Relaxed surfaces of LiRhSn (P63/mmc)

Miller indices refer to the conventional cell with roughly a = 4.6 Å, c = 5.5 Å. A slab's termination, or an adsorbate's site, needn't be the most stable one. Unless it was free, the lattice is the bulk crystal's, which may come from another functional.

A (10-10) slab (8 Li, 8 Rh and 8 Sn atoms), relaxed in r2SCAN with the first 10 atoms held:
24
Lattice="4.569 0 0 0 5.4338 0 0 0 30.1675" pbc="T T F"
Rh 0 1.358 12.446
Sn 0 4.075 12.446
Sn 2.285 1.358 13.765
Rh 2.285 4.075 13.765
Li 0 0 15.084
Li 0 2.717 15.084
Rh 2.285 1.358 16.403
Sn 2.285 4.075 16.403
Sn 0 1.358 17.722
Rh 0 4.075 17.722
Li 0 2.397 7.408
Sn 2.285 4.356 8.56
Rh 2.285 1.665 8.831
Sn 0 0.825 9.805
Rh 0 3.531 9.856
Li 2.285 2.653 11.204
Li 2.285 5.367 11.246
Li 2.285 2.65 18.922
Li 2.285 5.37 18.964
Rh 0 0.814 20.312
Sn 0 3.542 20.362
Rh 2.285 4.382 21.336
Sn 2.285 1.639 21.608
Li 0 5.114 22.759

A (10-10) slab (8 Li, 8 Rh and 8 Sn atoms), relaxed in r2SCAN with the first 8 atoms held:
24
Lattice="4.569 0 0 0 5.4338 0 0 0 28.8486" pbc="T T F"
Rh 0 1.358 12.446
Sn 0 4.075 12.446
Sn 2.285 1.358 13.765
Rh 2.285 4.075 13.765
Li 0 0 15.084
Li 0 2.717 15.084
Rh 2.285 1.358 16.403
Sn 2.285 4.075 16.403
Li 0 0.049 7.399
Li 0 2.668 7.399
Sn 2.285 4.075 8.34
Rh 2.285 1.358 8.543
Rh 0 4.075 9.745
Sn 0 1.358 9.864
Li 2.285 2.728 11.099
Li 2.285 5.422 11.099
Rh 0 4.075 17.624
Sn 0 1.358 17.796
Li 2.285 2.727 19.023
Li 2.285 5.424 19.023
Sn 0 4.075 20.265
Rh 0 1.358 20.464
Rh 2.285 4.075 21.448
Sn 2.285 1.358 21.761

A (0001) slab (12 Li, 12 Rh and 12 Sn atoms), relaxed in r2SCAN with the first 14 atoms held:
36
Lattice="4.569 0 0 0 7.9138 0 0 0 30.6415" pbc="T T F"
Li 0 0 12.604
Li 2.285 3.957 12.604
Sn 2.285 1.319 13.962
Rh 0 2.638 13.962
Sn 0 5.276 13.962
Rh 2.285 6.595 13.962
Li 0 0 15.321
Li 2.285 3.957 15.321
Rh 2.285 1.319 16.679
Sn 0 2.638 16.679
Rh 0 5.276 16.679
Sn 2.285 6.595 16.679
Li 0 0 18.038
Li 2.285 3.957 18.038
Li 0 0.026 7.156
Sn 0 5.262 8.248
Sn 2.285 1.39 8.288
Rh 2.285 6.664 8.796
Rh 0 2.63 8.857
Li 2.285 3.99 9.631
Li 0 0.009 9.826
Rh 0 5.275 10.898
Rh 2.285 1.326 10.962
Sn 0 2.65 11.387
Sn 2.285 6.589 11.357
Sn 2.285 1.307 19.254
Sn 0 5.281 19.285
Rh 0 2.631 19.679
Rh 2.285 6.596 19.743
Li 2.285 3.948 20.815
Li 0 7.881 21.011
Rh 2.285 1.327 21.784
Rh 0 5.207 21.845
Sn 0 2.567 22.354
Sn 2.285 6.609 22.393
Li 2.285 3.931 23.485

A (21-30) slab (14 Li, 14 Rh and 14 Sn atoms), relaxed in r2SCAN with the first 16 atoms held:
42
Lattice="5.4338 0 0 0 12.0885 0 0 0 24.8089" pbc="T T F"
Rh 1.358 6.044 10.66
Sn 4.075 6.044 10.66
Sn 1.358 3.454 11.158
Rh 4.075 3.454 11.158
Li 0 0.863 11.657
Li 2.717 0.863 11.657
Rh 1.358 10.362 12.155
Sn 4.075 10.362 12.155
Sn 1.358 7.771 12.654
Rh 4.075 7.771 12.654
Li 0 5.181 13.152
Li 2.717 5.181 13.152
Rh 1.358 2.59 13.651
Sn 4.075 2.59 13.651
Sn 1.358 0 14.149
Rh 4.075 0 14.149
Li 2.422 11.969 7.324
Sn 4.316 9.507 7.792
Sn 2.119 6.768 8.144
Rh 1.594 9.325 8.062
Rh 4.876 7.041 8.391
Li 0.197 4.333 8.687
Li 2.888 4.116 8.756
Sn 4.467 1.66 9.084
Rh 1.781 1.645 9.367
Rh 3.544 11.24 9.657
Sn 0.861 11.259 9.672
Li 0.081 8.608 10.284
Li 2.773 8.644 10.289
Li 0.056 9.489 14.52
Li 2.798 9.525 14.525
Sn 3.578 6.874 15.137
Rh 0.827 6.893 15.152
Rh 4.498 4.399 15.442
Sn 1.75 4.385 15.725
Li 2.914 1.711 16.122
Li 0.171 1.929 16.053
Rh 2.159 11.092 16.418
Rh 4.311 8.808 16.747
Sn 4.836 11.365 16.665
Sn 1.599 8.625 17.017
Li 5.139 6.164 17.485

A (10-12) slab (10 Li, 10 Rh and 10 Sn atoms), relaxed in r2SCAN with the first 6 atoms held:
30
Lattice="4.569 0 0 0 9.5997 0 0 0 24.0456" pbc="T T F"
Rh 2.285 2.757 11.65
Sn 0 7.557 11.65
Li 0 4.614 12.023
Li 2.285 9.413 12.023
Sn 0 1.67 12.396
Rh 2.285 6.47 12.396
Sn 0 3.992 7.01
Li 0 1.173 7.286
Li 2.285 6.116 7.328
Rh 2.285 9.049 7.694
Sn 0 7.865 7.765
Rh 2.285 3.503 8.173
Rh 0 5.573 9.051
Sn 2.285 1.229 9.475
Li 0 2.908 9.792
Li 2.285 7.72 9.788
Rh 0 9.521 9.856
Sn 2.285 4.999 10.24
Sn 2.285 4.229 13.806
Rh 0 9.306 14.19
Li 2.285 1.507 14.257
Li 0 6.319 14.254
Sn 2.285 7.998 14.571
Rh 0 3.654 14.995
Rh 2.285 5.724 15.873
Sn 0 1.363 16.28
Rh 2.285 0.178 16.352
Li 2.285 3.111 16.717
Li 0 8.055 16.759
Sn 0 5.235 17.036
